Relaxed point defects in ZnP2 (P21/c)

Each is one defect in a periodic cell, named by the atoms that it adds and removes. Nearby atoms may have rearranged, and its site needn't be the most stable one. Unless it was free, the lattice is the bulk crystal's, which may come from another functional.

One Zn vacancy (P32Zn15, charge -2), loosely relaxed in r2SCAN:
47
Lattice="7.2046 0 7.3545 1.6058 7.2641 -7.3604 -1.6058 7.2641 7.3604" pbc="T T T"
Zn 1.704 5.439 -4.467
P 1.695 9.194 -4.452
P 2.966 7.429 -4.124
P 3.767 7.806 -2.096
Zn 5.729 6.564 -1.667
Zn 0.868 12.733 -0.899
P 0.843 1.766 -0.775
P 0.842 9.032 -0.783
Zn 0.812 5.466 -0.709
P 2.237 7.37 -0.549
P 2.154 10.764 -0.45
P 2.157 3.5 -0.438
P 6.567 7.151 0.525
P 2.947 3.088 1.602
P 2.957 10.366 1.578
Zn 3.031 7.924 1.683
Zn 4.908 4.318 2.022
Zn 4.919 11.593 2.019
P 5.045 6.723 2.076
P 0.086 9.099 2.918
P 1.426 3.643 3.104
P 1.455 10.792 3.137
P 1.311 7.315 3.257
P 5.845 7.12 4.103
P 5.756 3.738 4.209
P 5.746 11.022 4.221
Zn 7.125 9.123 4.422
P 7.158 5.396 4.453
P 2.155 7.82 5.242
Zn 2.267 2.961 5.253
Zn 2.281 10.2 5.341
Zn 4.102 6.577 5.718
P 4.241 4.156 5.759
P 4.235 11.415 5.788
P 0.643 7.372 6.804
P 5.061 3.788 7.791
P 5.052 11.027 7.806
P 4.99 7.102 7.889
P 6.376 12.766 8.1
Zn 6.314 1.81 8.152
Zn 6.32 9.03 8.151
P 6.379 5.467 8.294
Zn 1.491 7.944 8.985
P 3.441 6.728 9.433
P 4.273 7.065 11.463
P 5.619 5.343 11.653
Zn 5.515 9.077 11.793

One Zn vacancy (P32Zn15, charge -1, atomic moments summing to 0.6 μB), relaxed in r2SCAN:
47
Lattice="7.2046 0 7.3545 1.6058 7.2641 -7.3604 -1.6058 7.2641 7.3604" pbc="T T T"
Zn 1.703 5.441 -4.453
P 1.698 9.202 -4.457
P 2.954 7.429 -4.125
P 3.753 7.795 -2.093
Zn 5.718 6.563 -1.665
Zn 0.913 12.729 -0.909
P 0.843 1.777 -0.779
P 0.836 9.026 -0.784
Zn 0.865 5.454 -0.657
P 2.241 7.382 -0.521
P 2.161 10.749 -0.469
P 2.174 3.492 -0.418
P 6.586 7.138 0.524
P 2.954 3.084 1.62
P 2.934 10.373 1.573
Zn 3.05 7.938 1.705
Zn 4.911 4.324 2.016
Zn 4.879 11.589 2.012
P 5.059 6.725 2.077
P 0.092 9.09 2.914
P 1.421 3.654 3.099
P 1.446 10.792 3.143
P 1.315 7.309 3.256
P 5.851 7.126 4.112
P 5.763 3.747 4.22
P 5.762 11.026 4.196
Zn 7.135 9.121 4.417
P 7.155 5.406 4.495
Zn 2.265 2.951 5.238
P 2.156 7.828 5.241
Zn 2.289 10.206 5.336
Zn 4.089 6.568 5.702
P 4.232 4.148 5.756
P 4.252 11.418 5.765
P 0.642 7.384 6.798
P 5.026 3.762 7.794
P 5.055 11.018 7.788
P 4.977 7.097 7.907
P 6.384 12.741 8.085
Zn 6.319 1.804 8.152
Zn 6.323 9.023 8.154
P 6.328 5.442 8.312
Zn 1.476 7.951 8.991
P 3.417 6.725 9.428
P 4.265 7.091 11.444
P 5.616 5.387 11.613
Zn 5.527 9.096 11.784

One P vacancy (P31Zn16, charge +1), relaxed in r2SCAN:
47
Lattice="7.2046 0 7.3545 1.6058 7.2641 -7.3604 -1.6058 7.2641 7.3604" pbc="T T T"
P 1.779 9.208 -4.495
Zn 1.639 5.404 -4.446
P 2.926 7.375 -4.082
P 3.758 7.79 -2.079
Zn 5.709 6.559 -1.66
Zn 0.895 5.429 -0.798
P 0.857 9.068 -0.821
Zn 0.858 12.751 -0.8
P 0.946 1.937 -0.716
P 2.219 7.381 -0.558
P 2.144 10.795 -0.465
P 2.244 3.565 -0.359
P 6.572 7.163 0.514
Zn 3.051 7.965 1.628
P 2.928 10.38 1.578
Zn 4.894 11.599 2.021
Zn 5.092 4.412 2.067
P 5.035 6.781 2.063
Zn 0.126 5.358 2.924
P 0.049 9.102 2.923
P 1.556 3.521 3.087
P 1.407 10.782 3.144
P 1.362 7.382 3.261
P 5.819 7.137 4.104
P 5.707 3.726 4.242
P 5.756 11.01 4.187
P 7.104 5.393 4.442
Zn 7.113 9.101 4.389
Zn 2.277 2.925 5.3
P 2.151 7.806 5.285
Zn 2.267 10.207 5.357
Zn 4.089 6.572 5.71
P 4.24 11.421 5.735
P 4.209 4.167 5.789
P 0.596 7.408 6.796
P 5.029 3.783 7.805
P 5.028 11.011 7.755
P 4.982 7.142 7.878
Zn 6.302 1.823 8.116
P 6.375 5.484 8.135
Zn 6.316 9.057 8.117
P 6.339 12.749 8.126
Zn 1.388 7.496 9.004
P 3.5 6.74 9.447
P 4.241 7.114 11.486
P 5.552 5.392 11.792
Zn 5.491 9.106 11.833

One P vacancy (P31Zn16, charge -1), loosely relaxed in r2SCAN:
47
Lattice="7.2046 0 7.3545 1.6058 7.2641 -7.3604 -1.6058 7.2641 7.3604" pbc="T T T"
Zn 1.716 5.343 -4.433
P 2.707 7.38 -4.004
P 3.735 7.743 -2.096
Zn 5.752 6.604 -1.601
P 0.885 9.024 -0.905
Zn 0.867 5.487 -0.768
Zn 0.855 12.746 -0.798
P 0.842 1.807 -0.695
P 2.264 7.38 -0.487
P 2.155 10.781 -0.476
P 2.186 3.518 -0.445
P 6.663 7.255 0.62
P 2.83 3.131 1.637
P 2.952 10.373 1.56
Zn 3.127 7.965 1.681
Zn 4.852 4.33 2.025
P 5.096 6.738 2.099
Zn 4.906 11.608 2.069
P 1.081 3.431 2.941
Zn 0.068 5.479 2.879
P 0.048 9.106 2.88
P 1.455 10.746 3.132
P 1.367 7.4 3.249
P 5.937 7.128 4.103
Zn 7.903 8.677 4.065
P 5.714 3.717 4.207
P 5.849 10.932 4.186
P 7.143 5.332 4.445
Zn 2.159 2.905 5.159
P 2.132 7.808 5.285
Zn 2.324 10.209 5.328
P 4.196 4.122 5.739
Zn 4.116 6.575 5.688
P 4.301 11.423 5.731
P 0.621 7.381 6.858
P 5.021 3.809 7.821
P 5.02 11.058 7.79
P 4.858 7.214 7.883
Zn 6.313 9.084 8.047
P 6.279 5.59 8.111
P 6.362 12.766 8.155
Zn 6.575 2.055 8.516
Zn 1.305 7.976 9.13
P 3.354 6.761 9.481
P 4.221 7.128 11.484
P 5.535 5.402 11.782
Zn 5.5 9.095 11.837

One P vacancy (P31Zn16, charge -3), loosely relaxed in r2SCAN:
47
Lattice="7.2046 0 7.3545 1.6058 7.2641 -7.3604 -1.6058 7.2641 7.3604" pbc="T T T"
Zn 1.76 5.432 -4.432
P 2.754 7.493 -4.066
P 3.757 7.786 -2.103
Zn 5.705 6.592 -1.606
P 0.865 9.039 -0.975
Zn 0.866 5.48 -0.78
Zn 0.858 12.74 -0.804
P 0.767 1.793 -0.568
P 2.247 7.399 -0.557
P 2.16 10.771 -0.494
P 2.154 3.497 -0.407
P 6.611 7.222 0.568
P 2.955 3.136 1.614
Zn 3.091 7.946 1.633
P 2.937 10.365 1.555
Zn 4.918 4.319 1.985
Zn 4.948 11.579 2.025
P 5.066 6.705 2.062
Zn 0.147 5.405 2.91
P 0.031 9.116 2.903
P 1.301 3.425 3.017
P 1.443 10.764 3.136
P 1.354 7.409 3.247
Zn 7.557 8.954 3.917
P 5.868 7.119 4.1
P 5.715 3.72 4.192
P 5.798 10.891 4.185
P 7.135 5.363 4.429
Zn 2.237 2.947 5.187
P 2.11 7.827 5.29
Zn 2.27 10.224 5.357
P 4.214 4.15 5.732
Zn 4.082 6.559 5.667
P 4.255 11.432 5.761
P 0.604 7.389 6.866
P 5.072 3.738 7.822
P 5.056 11.054 7.774
P 4.931 7.161 7.866
Zn 6.348 9.073 8.035
P 6.329 5.515 8.139
P 6.364 12.78 8.147
Zn 6.486 1.991 8.84
Zn 1.36 7.958 9.104
P 3.4 6.751 9.447
P 4.231 7.087 11.479
P 5.533 5.346 11.771
Zn 5.494 9.081 11.918

One P vacancy (P31Zn16, charge -2, atomic moments summing to 0.5 μB), loosely relaxed in r2SCAN:
47
Lattice="7.2046 0 7.3545 1.6058 7.2641 -7.3604 -1.6058 7.2641 7.3604" pbc="T T T"
Zn 1.73 5.376 -4.426
P 2.755 7.411 -4.018
P 3.758 7.767 -2.083
Zn 5.725 6.588 -1.612
P 0.878 9.035 -0.99
Zn 0.862 5.488 -0.772
Zn 0.847 12.741 -0.8
P 0.795 1.801 -0.627
P 2.249 7.395 -0.525
P 2.149 10.778 -0.481
P 2.156 3.51 -0.406
P 6.617 7.215 0.581
P 2.883 3.135 1.647
P 2.939 10.371 1.56
Zn 3.106 7.96 1.654
Zn 4.874 4.324 2.019
P 5.075 6.721 2.087
Zn 4.924 11.59 2.056
Zn 0.094 5.451 2.902
P 0.036 9.109 2.88
P 1.223 3.466 3.038
P 1.444 10.751 3.136
P 1.359 7.409 3.253
Zn 7.893 8.794 3.876
P 5.931 7.15 4.091
P 5.713 3.721 4.211
P 5.814 10.905 4.196
P 7.135 5.353 4.441
Zn 2.209 2.94 5.199
P 2.116 7.814 5.295
Zn 2.278 10.213 5.353
P 4.201 4.155 5.741
Zn 4.121 6.591 5.667
P 4.266 11.423 5.743
P 0.604 7.385 6.869
P 5.04 3.78 7.816
P 5.026 11.048 7.781
P 4.896 7.193 7.878
Zn 6.342 9.082 8.015
P 6.302 5.554 8.13
P 6.355 12.762 8.156
Zn 6.467 1.966 8.63
Zn 1.336 7.971 9.121
P 3.378 6.754 9.466
P 4.225 7.114 11.483
P 5.521 5.371 11.78
Zn 5.502 9.094 11.876

One interstitial Zn atom (P32Zn17, charge +2), loosely relaxed in r2SCAN:
49
Lattice="7.2046 0 7.3545 1.6058 7.2641 -7.3604 -1.6058 7.2641 7.3604" pbc="T T T"
Zn 1.666 5.397 -4.455
P 1.607 9.083 -4.456
P 2.947 7.389 -4.12
P 3.761 7.781 -2.094
Zn 5.696 6.538 -1.683
P 0.802 1.729 -0.787
Zn 0.824 5.447 -0.812
P 0.822 9.013 -0.751
Zn 0.858 12.72 -0.78
P 2.1 3.469 -0.507
P 2.244 7.356 -0.536
P 2.133 10.748 -0.464
P 6.56 7.11 0.487
P 2.875 3.184 1.567
Zn 2.673 5.684 1.562
Zn 3.198 8.165 1.639
P 2.921 10.46 1.571
Zn 4.993 4.251 2.035
Zn 4.917 11.601 2.019
P 5.065 6.742 2.071
Zn -0.016 5.379 2.926
P 0.047 9.098 2.875
P 1.367 3.486 3.179
P 1.35 7.356 3.238
P 1.423 10.76 3.15
P 5.797 7.106 4.125
P 5.744 3.712 4.215
P 5.724 10.982 4.207
P 7.115 5.392 4.425
Zn 7.09 9.087 4.465
P 2.148 7.769 5.266
Zn 2.286 10.16 5.315
Zn 2.284 2.903 5.35
Zn 4.078 6.528 5.716
P 4.23 4.128 5.764
P 4.213 11.401 5.755
P 0.621 7.364 6.817
P 5.017 3.736 7.789
P 5.027 11 7.768
P 4.947 7.128 7.874
Zn 6.277 1.771 8.126
P 6.334 5.466 8.124
Zn 6.276 9.029 8.127
P 6.338 12.721 8.131
Zn 1.46 7.826 9
P 3.449 6.713 9.429
P 4.206 7.113 11.459
P 5.494 5.388 11.828
Zn 5.503 9.062 11.788

One interstitial Zn atom (P32Zn17, charge -2), relaxed in r2SCAN:
49
Lattice="7.2046 0 7.3545 1.6058 7.2641 -7.3604 -1.6058 7.2641 7.3604" pbc="T T T"
Zn 1.64 5.407 -4.461
P 1.631 9.083 -4.467
P 2.95 7.369 -4.154
P 3.75 7.803 -2.144
Zn 5.697 6.553 -1.684
P 0.833 1.759 -0.767
Zn 0.904 5.468 -0.798
P 0.833 9.064 -0.786
Zn 0.888 12.711 -0.803
P 2.255 7.418 -0.54
P 2.179 10.773 -0.48
P 2.191 3.467 -0.437
P 6.577 7.167 0.436
Zn 2.557 5.604 1.411
P 2.976 2.916 1.63
P 2.916 10.434 1.607
Zn 3.143 8.107 1.658
Zn 4.876 4.342 1.985
Zn 4.901 11.604 2.017
P 5.092 6.783 2.067
Zn 0.159 5.421 2.872
P 0.028 9.132 2.91
P 1.459 3.432 3.169
P 1.412 10.786 3.206
P 1.392 7.45 3.258
P 5.724 3.781 4.181
P 5.817 7.147 4.191
P 5.772 11.03 4.166
P 7.126 5.425 4.449
Zn 7.108 9.12 4.451
Zn 2.313 2.914 5.337
P 2.127 7.825 5.345
Zn 2.312 10.194 5.366
Zn 4.078 6.575 5.717
P 4.264 11.436 5.738
P 4.234 4.184 5.756
P 0.608 7.355 6.872
P 5.012 3.766 7.81
P 5.021 11.048 7.797
P 4.954 7.149 7.858
Zn 6.296 1.811 8.117
P 6.355 5.488 8.113
Zn 6.303 9.067 8.131
P 6.352 12.769 8.108
Zn 1.453 7.832 9.014
P 3.462 6.716 9.439
P 4.222 7.113 11.48
P 5.574 5.41 11.779
Zn 5.485 9.118 11.811

One interstitial Zn atom (P32Zn17, charge +1, atomic moments summing to 0.6 μB), relaxed in r2SCAN:
49
Lattice="7.2046 0 7.3545 1.6058 7.2641 -7.3604 -1.6058 7.2641 7.3604" pbc="T T T"
Zn 1.653 5.402 -4.469
P 1.618 9.079 -4.457
P 2.946 7.372 -4.125
P 3.752 7.788 -2.116
Zn 5.693 6.548 -1.675
P 0.805 1.722 -0.78
Zn 0.85 5.448 -0.805
P 0.817 9.035 -0.766
Zn 0.861 12.705 -0.794
P 2.233 7.386 -0.564
P 2.125 3.446 -0.462
P 2.146 10.753 -0.46
P 6.554 7.128 0.494
Zn 2.58 5.614 1.512
P 2.925 3.025 1.58
P 2.924 10.438 1.581
Zn 3.148 8.114 1.656
Zn 4.937 4.269 2.023
Zn 4.911 11.599 2.023
P 5.053 6.74 2.078
Zn 0.046 5.397 2.906
P 0.034 9.124 2.892
P 1.412 3.462 3.155
P 1.422 10.781 3.158
P 1.35 7.406 3.264
P 5.814 7.111 4.13
P 5.734 3.718 4.209
P 5.732 10.988 4.203
P 7.122 5.383 4.429
Zn 7.093 9.093 4.457
Zn 2.291 2.908 5.343
P 2.134 7.788 5.295
Zn 2.284 10.172 5.333
Zn 4.081 6.551 5.71
P 4.232 4.145 5.766
P 4.222 11.411 5.754
P 0.611 7.346 6.825
P 5.018 3.745 7.794
P 5.02 11.014 7.775
P 4.945 7.133 7.877
Zn 6.282 1.779 8.129
P 6.337 5.473 8.119
Zn 6.283 9.043 8.131
P 6.336 12.737 8.115
Zn 1.458 7.842 9
P 3.444 6.71 9.433
P 4.213 7.105 11.461
P 5.52 5.383 11.806
Zn 5.496 9.071 11.794

One interstitial Zn atom (P32Zn17, charge -1, atomic moments summing to 0.4 μB), relaxed in r2SCAN:
49
Lattice="7.2046 0 7.3545 1.6058 7.2641 -7.3604 -1.6058 7.2641 7.3604" pbc="T T T"
Zn 1.644 5.413 -4.467
P 1.638 9.085 -4.458
P 2.953 7.368 -4.136
P 3.755 7.802 -2.134
Zn 5.701 6.558 -1.672
P 0.83 1.751 -0.771
Zn 0.899 5.47 -0.802
P 0.827 9.076 -0.784
Zn 0.884 12.713 -0.803
P 2.242 7.43 -0.563
P 2.177 10.778 -0.469
P 2.18 3.461 -0.438
P 6.577 7.164 0.463
Zn 2.565 5.601 1.419
P 2.967 2.929 1.61
P 2.927 10.439 1.599
Zn 3.145 8.104 1.659
Zn 4.882 4.328 2.005
Zn 4.914 11.606 2.015
P 5.084 6.776 2.077
Zn 0.135 5.423 2.886
P 0.031 9.139 2.912
P 1.454 3.447 3.157
P 1.419 10.797 3.181
P 1.382 7.45 3.266
P 5.726 3.769 4.196
P 5.825 7.147 4.173
P 5.762 11.023 4.176
P 7.13 5.416 4.443
Zn 7.106 9.12 4.451
Zn 2.31 2.919 5.337
P 2.134 7.819 5.326
Zn 2.306 10.194 5.348
Zn 4.085 6.577 5.714
P 4.255 11.432 5.746
P 4.238 4.177 5.767
P 0.613 7.353 6.845
P 5.03 3.765 7.807
P 5.017 11.047 7.794
P 4.959 7.149 7.868
Zn 6.307 1.803 8.127
P 6.361 5.491 8.115
Zn 6.302 9.069 8.134
P 6.351 12.764 8.107
Zn 1.454 7.827 9.005
P 3.46 6.718 9.435
P 4.222 7.118 11.472
P 5.56 5.408 11.785
Zn 5.486 9.113 11.811

One interstitial P atom (P33Zn16, charge +1), relaxed in r2SCAN:
49
Lattice="7.2046 0 7.3545 1.6058 7.2641 -7.3604 -1.6058 7.2641 7.3604" pbc="T T T"
Zn 1.7 5.46 -4.438
P 1.685 9.178 -4.439
P 2.983 7.449 -4.09
P 3.745 7.795 -2.042
Zn 5.684 6.567 -1.64
P 0.853 1.772 -0.847
P 2.208 3.475 -0.817
Zn 0.882 5.455 -0.819
P 0.825 9.034 -0.793
Zn 0.901 12.725 -0.796
P 2.199 7.372 -0.532
P 2.139 10.753 -0.39
P 6.621 7.184 0.498
P 3.129 2.979 1.104
Zn 3.077 7.945 1.643
P 2.923 10.354 1.604
Zn 4.97 4.343 1.982
P 5.08 6.76 2.025
Zn 4.874 11.579 2.012
P 2.425 4.576 2.254
P 0.027 9.145 2.904
Zn -0.052 5.516 2.954
P 1.44 10.799 3.122
P 1.329 7.431 3.233
P 1.171 3.608 3.708
P 5.799 7.127 4.081
P 5.731 3.74 4.198
P 5.742 11.019 4.209
P 7.113 5.415 4.417
Zn 7.085 9.087 4.424
P 2.16 7.768 5.244
Zn 2.386 10.123 5.161
Zn 2.338 2.867 5.591
Zn 4.101 6.551 5.701
P 4.251 4.157 5.788
P 4.236 11.427 5.763
P 0.624 7.369 6.771
P 5.046 3.76 7.813
P 5.087 11.04 7.773
P 4.956 7.138 7.885
Zn 6.377 1.845 8.12
P 6.369 5.477 8.122
Zn 6.306 9.046 8.129
P 6.383 12.772 8.124
Zn 1.447 7.889 8.955
P 3.41 6.708 9.402
P 4.131 7.154 11.438
P 5.445 5.466 11.836
Zn 5.452 9.089 11.753

One interstitial P atom (P33Zn16, charge +3), relaxed in r2SCAN:
49
Lattice="7.2046 0 7.3545 1.6058 7.2641 -7.3604 -1.6058 7.2641 7.3604" pbc="T T T"
P 1.619 9.055 -4.493
Zn 1.725 5.409 -4.391
P 2.973 7.384 -4.152
Zn 5.635 6.569 -2.114
P 3.731 7.858 -2.137
P 0.867 1.762 -0.785
P 0.868 9.071 -0.754
Zn 0.945 12.739 -0.802
Zn 0.947 5.462 -0.725
P 2.27 7.388 -0.529
P 2.182 3.49 -0.448
P 2.185 10.782 -0.421
P 4.923 5.459 0.157
P 6.515 7.068 0.693
P 2.904 3.031 1.589
P 2.981 10.388 1.595
Zn 3.086 7.996 1.655
Zn 4.916 11.611 1.977
P 5.021 6.765 2.292
Zn 4.639 4.334 2.402
Zn 0.134 5.445 2.871
P 0.065 9.158 2.936
P 1.39 3.491 3.094
P 1.368 7.418 3.235
P 1.477 10.797 3.151
P 5.89 11.01 4.064
P 5.785 3.758 4.338
P 5.88 7.131 4.317
P 7.181 5.424 4.505
Zn 7.172 9.107 4.469
Zn 2.272 2.977 5.304
P 2.164 7.813 5.258
Zn 2.288 10.186 5.324
P 4.283 11.443 5.564
Zn 4.062 6.56 5.742
P 4.225 4.169 5.802
P 0.657 7.376 6.805
P 5.001 11.151 7.661
P 5.032 3.771 7.803
P 4.965 7.135 7.86
Zn 6.328 1.866 8.079
P 6.36 5.483 8.117
Zn 6.379 8.926 8.18
P 6.41 12.753 8.156
Zn 1.496 7.902 8.988
P 3.466 6.726 9.391
P 4.309 7.133 11.365
P 5.591 5.413 11.781
Zn 5.523 9.109 11.814

One interstitial P atom (P33Zn16, charge -1), relaxed in r2SCAN:
49
Lattice="7.2046 0 7.3545 1.6058 7.2641 -7.3604 -1.6058 7.2641 7.3604" pbc="T T T"
Zn 1.709 5.47 -4.433
P 1.663 9.2 -4.447
P 2.992 7.465 -4.113
P 3.735 7.79 -2.052
Zn 5.66 6.558 -1.618
P 0.795 1.69 -0.887
P 2.142 3.393 -0.777
P 0.818 9.028 -0.788
Zn 0.889 12.714 -0.817
Zn 0.912 5.417 -0.733
P 2.204 7.363 -0.534
P 2.136 10.744 -0.402
P 6.626 7.197 0.513
P 3.269 2.971 1.028
Zn 3.08 7.927 1.633
P 2.916 10.346 1.598
P 5.105 6.781 2.041
Zn 4.865 11.568 2.011
Zn 4.976 4.374 2.064
P 2.516 4.562 2.249
P 0.036 9.143 2.905
Zn -0.066 5.506 2.982
P 1.446 10.796 3.14
P 1.334 7.413 3.224
P 1.167 3.635 3.645
P 5.83 7.144 4.094
P 5.783 3.752 4.21
P 5.724 11.039 4.207
Zn 7.108 9.129 4.424
P 7.152 5.432 4.466
P 2.161 7.772 5.237
Zn 2.351 10.137 5.209
Zn 2.297 2.876 5.518
Zn 4.104 6.545 5.68
P 4.249 4.145 5.761
P 4.238 11.42 5.79
P 0.621 7.341 6.757
P 5.027 3.757 7.796
P 5.111 11.07 7.806
P 4.941 7.138 7.878
Zn 6.379 1.843 8.121
P 6.345 5.471 8.149
Zn 6.305 9.056 8.13
P 6.417 12.792 8.129
Zn 1.44 7.95 8.923
P 3.375 6.7 9.387
P 4.061 7.168 11.428
Zn 5.44 9.06 11.735
P 5.409 5.501 11.828

One interstitial P atom (P33Zn16, charge -3), loosely relaxed in r2SCAN:
49
Lattice="7.2046 0 7.3545 1.6058 7.2641 -7.3604 -1.6058 7.2641 7.3604" pbc="T T T"
Zn 1.643 5.41 -4.478
P 1.588 9.15 -4.454
P 2.886 7.412 -4.15
P 3.782 7.812 -2.149
Zn 5.743 6.554 -1.681
Zn 0.915 5.528 -0.872
P 0.824 1.851 -0.842
P 0.892 9.091 -0.787
Zn 0.961 12.702 -0.722
P 2.155 3.572 -0.581
P 2.278 7.422 -0.571
P 2.268 10.775 -0.437
P 6.575 7.154 0.434
P 2.828 3.199 1.507
Zn 3.132 7.944 1.619
P 2.999 10.352 1.615
Zn 4.876 4.333 1.991
P 5.081 6.741 2.04
Zn 4.94 11.634 2.025
Zn 0.027 5.436 2.889
P 0.06 9.107 2.877
P 1.448 10.774 3.134
P 1.371 3.552 3.167
P 1.382 7.398 3.213
P 5.774 7.144 4.108
P 5.791 3.802 4.158
P 5.771 11.017 4.184
P 7.135 5.477 4.418
Zn 7.074 9.104 4.468
Zn 2.353 2.935 5.269
P 2.152 7.805 5.255
Zn 2.333 10.204 5.314
P 4.287 4.166 5.734
Zn 4.113 6.54 5.673
P 4.285 11.425 5.762
P 0.591 7.431 6.773
P 5.086 7.109 7.716
P 5.045 3.798 7.803
P 5.044 11.051 7.824
Zn 6.306 1.812 8.092
P 6.45 5.473 8.059
Zn 6.323 9.065 8.094
P 6.37 12.776 8.098
Zn 1.222 8.024 8.931
P 3.829 6.662 9.517
P 3.18 8.656 9.852
P 4.345 7.03 11.661
Zn 5.489 9.104 11.758
P 5.667 5.282 11.905

One interstitial P atom (P33Zn16, charge +2, atomic moments summing to 0.5 μB), relaxed in r2SCAN:
49
Lattice="7.2046 0 7.3545 1.6058 7.2641 -7.3604 -1.6058 7.2641 7.3604" pbc="T T T"
Zn 1.704 5.432 -4.469
P 1.646 9.087 -4.439
P 2.972 7.392 -4.106
P 3.755 7.822 -2.093
Zn 5.737 6.645 -1.743
Zn 0.936 5.471 -0.763
Zn 0.952 12.744 -0.817
P 0.855 1.77 -0.744
P 0.838 9.076 -0.746
P 2.247 7.399 -0.524
P 2.188 3.486 -0.421
P 2.176 10.777 -0.432
P 4.705 4.964 0.102
P 6.588 7.193 0.516
P 2.888 3.025 1.64
Zn 3.106 7.99 1.642
P 2.971 10.394 1.588
Zn 4.914 11.628 1.972
P 5.081 6.759 2.095
Zn 4.61 4.37 2.456
Zn 0.152 5.467 2.866
P 0.056 9.158 2.924
P 1.454 10.81 3.134
P 1.403 3.509 3.17
P 1.387 7.436 3.23
P 5.915 11.025 4.03
P 5.859 7.131 4.169
P 5.78 3.755 4.344
P 7.178 5.429 4.456
Zn 7.158 9.099 4.473
Zn 2.294 2.935 5.344
P 2.164 7.803 5.264
Zn 2.301 10.168 5.285
P 4.294 11.433 5.511
Zn 4.102 6.575 5.715
P 4.24 4.171 5.831
P 0.662 7.384 6.826
P 5.038 11.126 7.589
P 5.062 3.782 7.83
P 4.961 7.154 7.876
P 6.371 5.509 8.117
P 6.367 12.815 8.083
Zn 6.34 1.835 8.156
Zn 6.307 9.019 8.17
Zn 1.482 7.885 9.022
P 3.462 6.739 9.427
P 4.286 7.14 11.421
P 5.6 5.432 11.765
Zn 5.54 9.103 11.838

One interstitial P atom (P33Zn16, charge -2, atomic moments summing to 0.4 μB), loosely relaxed in r2SCAN:
49
Lattice="7.2046 0 7.3545 1.6058 7.2641 -7.3604 -1.6058 7.2641 7.3604" pbc="T T T"
Zn 1.648 5.402 -4.478
P 1.597 9.164 -4.445
P 2.871 7.408 -4.144
P 3.781 7.809 -2.148
Zn 5.752 6.572 -1.694
Zn 0.903 5.529 -0.863
P 0.839 1.828 -0.831
P 0.893 9.075 -0.792
Zn 0.959 12.706 -0.735
P 2.138 3.573 -0.593
P 2.278 7.408 -0.571
P 2.244 10.776 -0.443
P 6.576 7.156 0.46
P 2.813 3.196 1.494
Zn 3.131 7.94 1.616
P 3.007 10.345 1.597
Zn 4.891 4.27 1.98
P 5.073 6.707 2.031
Zn 4.933 11.609 2.021
Zn 0.07 5.453 2.899
P 0.072 9.122 2.877
P 1.462 10.783 3.118
P 1.383 3.561 3.178
P 1.391 7.41 3.212
P 5.784 7.142 4.08
P 5.793 3.779 4.186
P 5.771 11.008 4.188
P 7.134 5.469 4.416
Zn 7.079 9.102 4.463
Zn 2.338 2.93 5.288
P 2.166 7.815 5.255
Zn 2.315 10.216 5.295
P 4.278 4.164 5.748
Zn 4.114 6.548 5.677
P 4.272 11.435 5.742
P 0.62 7.417 6.786
P 5.047 3.787 7.796
P 5.087 7.118 7.765
P 5.053 11.04 7.78
Zn 6.321 1.812 8.107
P 6.439 5.468 8.081
Zn 6.338 9.069 8.097
P 6.37 12.767 8.097
Zn 1.191 8.065 8.945
P 3.757 6.698 9.495
P 3.142 8.7 9.945
P 4.36 7.051 11.585
Zn 5.525 9.106 11.771
P 5.67 5.282 11.88

Zn in place of one P atom (P31Zn17, charge +1), relaxed in r2SCAN:
48
Lattice="7.2046 0 7.3545 1.6058 7.2641 -7.3604 -1.6058 7.2641 7.3604" pbc="T T T"
Zn 1.647 5.284 -4.447
Zn 1.947 9.068 -4.401
P 3.023 7.113 -4.078
P 3.754 7.727 -2.109
Zn 5.726 6.539 -1.649
Zn 0.872 5.445 -0.783
P 0.885 9.005 -0.849
Zn 0.875 12.706 -0.793
P 0.85 1.781 -0.695
P 2.247 7.337 -0.543
P 2.168 10.75 -0.47
P 2.175 3.498 -0.424
P 6.564 7.095 0.565
P 2.946 3.106 1.608
Zn 3.075 7.926 1.646
P 2.934 10.335 1.564
Zn 4.931 4.271 2.013
Zn 4.837 11.628 2.003
P 5.017 6.666 2.072
Zn 0.036 5.483 2.866
P 0.041 9.088 2.898
P 1.508 3.736 3.129
P 1.441 10.723 3.14
P 1.346 7.389 3.246
P 5.798 7.032 4.096
P 5.734 3.69 4.217
P 5.724 11.014 4.159
P 7.131 5.34 4.45
Zn 6.886 9.029 4.533
Zn 2.256 2.892 5.272
P 2.116 7.779 5.28
Zn 2.282 10.166 5.331
Zn 4.047 6.516 5.7
P 4.217 4.106 5.751
P 4.236 11.394 5.76
P 0.617 7.348 6.848
P 4.981 3.8 7.81
P 5.047 10.998 7.774
P 4.922 7.148 7.852
Zn 6.153 1.807 7.968
P 6.326 5.511 8.105
Zn 6.319 9.031 8.096
P 6.368 12.711 8.135
Zn 1.442 7.935 9.041
P 3.43 6.742 9.443
P 4.228 7.098 11.48
P 5.543 5.376 11.794
Zn 5.506 9.068 11.831

Zn in place of one P atom (P31Zn17, charge -1), relaxed in r2SCAN:
48
Lattice="7.2046 0 7.3545 1.6058 7.2641 -7.3604 -1.6058 7.2641 7.3604" pbc="T T T"
Zn 1.717 5.395 -4.429
Zn 1.896 9.163 -4.366
P 3.101 7.235 -4.078
P 3.821 7.74 -2.069
Zn 5.724 6.527 -1.619
P 0.84 9.008 -0.996
Zn 0.874 5.443 -0.796
Zn 0.862 12.704 -0.804
P 0.742 1.759 -0.579
P 2.224 7.366 -0.597
P 2.146 10.731 -0.506
P 2.128 3.46 -0.411
P 6.531 7.09 0.552
Zn 7.651 9.065 1.085
P 2.909 10.322 1.542
P 3.003 3.095 1.58
Zn 3.024 7.894 1.616
Zn 4.961 4.236 1.977
P 4.974 6.613 2.04
Zn 4.839 11.628 1.978
Zn 0.091 5.377 2.888
P 0.012 9.101 2.907
P 1.427 10.738 3.13
P 1.664 3.709 3.191
P 1.306 7.386 3.258
P 5.738 7.048 4.072
Zn 6.962 9.044 4.071
P 5.736 3.701 4.21
P 5.664 10.991 4.165
P 7.117 5.378 4.429
Zn 2.322 2.871 5.318
P 2.081 7.786 5.295
Zn 2.247 10.174 5.341
Zn 4.029 6.528 5.702
P 4.23 4.139 5.769
P 4.221 11.394 5.782
P 0.582 7.358 6.864
P 4.995 3.777 7.796
P 5.093 10.994 7.776
P 4.973 7.131 7.859
Zn 6.377 9.023 8.049
P 6.353 5.469 8.12
P 6.374 12.739 8.146
Zn 1.485 7.941 9.032
P 3.461 6.75 9.423
P 4.237 7.079 11.475
P 5.521 5.331 11.778
Zn 5.499 9.065 11.912
